Relaxed surfaces of LaCo2Ga9 (P6/mmm)

Miller indices refer to the conventional cell with roughly a = 7.9 Å, c = 3.9 Å. A slab's termination, or an adsorbate's site, needn't be the most stable one. Unless it was free, the lattice is the bulk crystal's, which may come from another functional.

A (20-21) slab (10 Co, 45 Ga and 5 La atoms), relaxed in r2SCAN:
60
Lattice="7.7815 0 0 3.8907 10.2436 0 0 0 27.4829" pbc="T T F"
Co 7.781 8.695 7.974
Ga 7.781 6.291 8.168
Ga 5.668 7.907 8.185
Ga 9.895 7.907 8.185
Ga 2.523 0.399 8.314
Ga 5.258 0.399 8.314
Ga 3.891 3.003 8.434
Ga 2.406 5.225 8.831
Ga 5.376 5.225 8.831
La 7.781 2.605 9.031
Ga 3.891 9.705 9.363
Co 3.891 7.226 9.456
Co 3.891 1.507 10.316
Ga 7.781 8.931 10.312
Ga 2.466 3.426 10.957
Ga 5.315 3.426 10.957
Ga 1.964 0.574 11.055
Ga 5.817 0.574 11.055
Ga 3.891 5.775 11.166
Ga 5.367 8.124 11.316
Ga 10.196 8.124 11.316
La 7.781 5.589 11.57
Co 3.891 10.169 12.008
Ga 7.781 2.403 12.111
Ga 3.891 1.754 12.751
Co 3.891 4.354 12.925
Ga 2.436 6.383 13.582
Ga 5.345 6.383 13.582
Ga 1.945 3.594 13.741
Ga 5.836 3.594 13.741
Ga 3.891 8.715 13.741
La 7.781 8.715 13.741
Ga 1.454 0.804 13.901
Ga 6.327 0.804 13.901
Co 7.781 2.833 14.558
Ga 7.781 5.434 14.732
Ga 3.891 4.784 15.372
Co 3.891 7.262 15.475
La 3.891 1.598 15.913
Ga 5.367 9.307 16.167
Ga 10.196 9.307 16.167
Ga 7.781 1.412 16.317
Ga 5.855 6.613 16.428
Ga 9.708 6.613 16.428
Ga 6.357 3.761 16.526
Ga 9.206 3.761 16.526
Co 7.781 5.68 17.167
Ga 7.781 8.5 17.171
Co 3.891 10.204 18.027
Ga 3.891 7.726 18.12
La 3.891 4.582 18.452
Ga 1.485 1.962 18.652
Ga 6.296 1.962 18.652
Ga 7.781 4.184 19.049
Ga 6.414 6.788 19.169
Ga 9.149 6.788 19.169
Ga 3.891 0.896 19.315
Ga 5.668 9.524 19.298
Ga 9.895 9.524 19.298
Co 7.781 8.736 19.509

A (10-11) slab (16 Co, 72 Ga and 8 La atoms), relaxed in r2SCAN:
96
Lattice="7.7815 0 0 0 15.5297 0 0 0 29.0309" pbc="T T F"
Ga 3.891 0.332 7.766
La 0 0.29 8.202
Ga 0 3.484 8.551
Ga 2.401 2.32 8.78
Ga 5.381 2.32 8.78
Ga 3.891 11.408 8.804
Co 3.891 13.822 8.949
Ga 1.765 12.899 8.988
Ga 6.016 12.899 8.988
Ga 2.103 5.002 9.114
Ga 5.678 5.002 9.114
Co 0 5.834 9.149
Ga 1.624 10.186 9.193
Ga 6.158 10.186 9.193
Ga 1.407 7.594 9.929
Ga 6.375 7.594 9.929
Co 3.891 3.922 10.033
Co 0 11.763 10.007
Ga 2.452 15.384 10.18
Ga 5.33 15.384 10.18
Ga 3.891 6.254 10.748
Ga 0 14.042 10.877
Ga 3.891 1.991 11.155
Ga 0 9.762 11.221
Ga 3.891 13.024 11.272
Ga 0 5.247 11.431
La 3.891 9.231 11.36
La 0 1.748 11.522
Ga 1.528 11.865 12.016
Ga 6.253 11.865 12.016
Ga 2.41 4.134 12.101
Ga 5.371 4.134 12.101
Co 3.891 0.047 12.303
Co 0 7.77 12.281
Ga 1.982 6.77 12.665
Ga 5.799 6.77 12.665
Ga 1.978 14.485 12.767
Ga 5.803 14.485 12.767
Co 3.891 5.81 13.428
Co 0 13.563 13.351
Ga 2.451 1.697 13.606
Ga 5.331 1.697 13.606
Ga 1.474 9.427 13.58
Ga 6.307 9.427 13.58
Ga 0 0.394 14.324
Ga 3.891 8.183 14.352
La 3.891 11.655 14.37
Ga 0 11.581 14.471
Ga 3.891 3.849 14.56
La 0 3.775 14.661
Ga 0 7.247 14.679
Ga 3.891 15.036 14.706
Ga 1.44 13.733 15.424
Ga 6.342 13.733 15.424
Ga 2.417 6.003 15.451
Ga 5.365 6.003 15.451
Co 0 9.62 15.603
Co 3.891 1.867 15.68
Ga 1.913 0.945 16.264
Ga 5.869 0.945 16.264
Ga 1.908 8.66 16.366
Ga 5.873 8.66 16.366
Co 0 15.382 16.728
Co 3.891 7.66 16.75
Ga 1.48 11.296 16.929
Ga 6.301 11.296 16.929
Ga 2.363 3.565 17.015
Ga 5.419 3.565 17.015
La 3.891 13.682 17.509
Ga 3.891 10.183 17.6
La 0 6.199 17.671
Ga 0 2.406 17.759
Ga 3.891 5.668 17.81
Ga 0 13.439 17.876
Ga 3.891 1.388 18.154
Ga 0 9.176 18.283
Ga 1.439 0.046 18.851
Ga 6.343 0.046 18.851
Co 3.891 3.667 19.024
Co 0 11.508 18.998
Ga 2.484 7.836 19.102
Ga 5.297 7.836 19.102
Ga 2.267 5.244 19.838
Ga 5.514 5.244 19.838
Co 3.891 9.596 19.882
Ga 1.787 10.428 19.917
Ga 5.994 10.428 19.917
Ga 2.126 2.531 20.043
Ga 5.656 2.531 20.043
Co 0 1.607 20.082
Ga 0 4.022 20.227
Ga 1.49 13.11 20.251
Ga 6.291 13.11 20.251
Ga 3.891 11.946 20.48
La 3.891 15.14 20.829
Ga 0 15.098 21.265

A (10-10) slab (8 Co, 36 Ga and 4 La atoms), relaxed in r2SCAN:
48
Lattice="7.7147 0 0 3.8574 7.7815 0 0 0 29.1179" pbc="T T F"
Ga 3.857 4.889 7.871
La 7.715 0.169 8.515
Ga 1.959 2.554 9.135
Ga 5.756 2.554 9.135
Ga 5.976 5.338 9.167
Ga 9.453 5.338 9.167
Co 3.857 3.822 10.014
Co 7.715 3.841 9.973
Ga 5.883 7.704 10.678
Ga 9.546 7.704 10.678
Ga 3.857 1.801 11.005
Ga 7.715 1.935 11.217
Ga 3.857 5.763 11.151
Ga 7.715 5.699 11.271
Ga 1.967 3.806 11.711
Ga 5.748 3.806 11.711
Co 3.857 7.718 12.313
Co 7.715 7.717 12.333
Ga 1.955 1.412 13.14
Ga 5.76 1.412 13.14
Ga 5.779 6.23 13.151
Ga 9.651 6.23 13.151
La 7.715 3.75 14.559
La 3.857 3.831 14.559
Ga 7.715 7.711 14.559
Ga 3.857 7.756 14.559
Ga 1.955 1.412 15.978
Ga 5.76 1.412 15.978
Ga 5.779 6.23 15.967
Ga 9.651 6.23 15.967
Co 3.857 7.718 16.805
Co 7.715 7.717 16.785
Ga 1.967 3.806 17.407
Ga 5.748 3.806 17.407
Ga 7.715 5.699 17.847
Ga 7.715 1.935 17.9
Ga 3.857 5.763 17.967
Ga 3.857 1.801 18.113
Ga 5.883 7.704 18.44
Ga 9.546 7.704 18.44
Co 3.857 3.822 19.104
Co 7.715 3.841 19.145
Ga 1.959 2.554 19.983
Ga 5.756 2.554 19.983
Ga 5.976 5.338 19.951
Ga 9.453 5.338 19.951
La 7.715 0.169 20.603
Ga 3.857 4.889 21.247

A (30-31) slab (12 Co, 54 Ga and 6 La atoms), relaxed in r2SCAN with the first 28 atoms held:
72
Lattice="7.7815 0 0 3.8907 13.3913 0 0 0 27.2869" pbc="T T F"
Co 3.891 2.203 11.702
Ga 3.891 6.667 11.702
La 7.781 6.667 11.702
Co 3.891 11.13 11.702
Ga 2.432 4.293 11.945
Ga 5.349 4.293 11.945
Ga 7.781 13.08 12.187
Ga 1.945 1.638 12.673
Ga 5.836 1.638 12.673
Ga 7.781 3.587 13.158
Ga 5.349 12.373 13.401
Ga 10.213 12.373 13.401
Co 7.781 1.073 13.643
Co 3.891 5.536 13.643
Ga 3.891 10 13.643
La 7.781 10 13.643
Ga 2.432 7.627 13.886
Ga 5.349 7.627 13.886
Ga 3.891 3.022 14.128
Ga 1.945 4.971 14.614
Ga 5.836 4.971 14.614
Ga 7.781 6.92 15.1
Ga 1.459 2.315 15.342
Ga 6.323 2.315 15.342
Co 7.781 4.406 15.585
Co 3.891 8.87 15.585
Ga 3.891 13.333 15.585
La 7.781 13.333 15.585
Ga 7.781 13.123 7.52
Co 7.781 8.801 8.049
Ga 6.388 10.771 7.986
Ga 9.174 10.771 7.986
Ga 7.781 6.427 8.43
Ga 5.667 8.088 8.36
Ga 9.896 8.088 8.36
La 3.891 12.865 8.403
Ga 3.891 10.03 9.242
Ga 2.429 5.599 9.471
Ga 5.353 5.599 9.471
Ga 3.891 3.386 9.578
Co 3.891 7.652 9.717
Ga 2.497 1.023 9.822
Ga 5.285 1.023 9.822
Co 7.781 12.31 9.804
La 7.781 3.248 10.033
Ga 7.781 9.655 10.237
Ga 5.867 11.606 10.706
Ga 9.696 11.606 10.706
Ga 7.781 0.21 11.332
Ga 5.358 8.98 11.391
Ga 10.205 8.98 11.391
Ga 5.327 10.974 15.937
Ga 10.236 10.974 15.937
Ga 3.891 6.397 16.131
Ga 5.787 8.288 16.658
Ga 9.776 8.288 16.658
Ga 7.781 10.427 16.946
La 3.891 3.426 17.223
Ga 6.406 5.687 17.433
Ga 9.157 5.687 17.433
Co 7.781 7.729 17.534
Co 3.891 12.322 17.562
Ga 7.781 3.273 17.731
Ga 1.451 1.006 17.816
Ga 6.33 1.006 17.816
Ga 3.891 9.763 18.152
Ga 3.891 0.152 18.853
Ga 5.648 11.876 18.923
Ga 9.915 11.876 18.923
Ga 6.44 9.226 19.031
Ga 9.123 9.226 19.031
Co 7.781 11.189 19.227
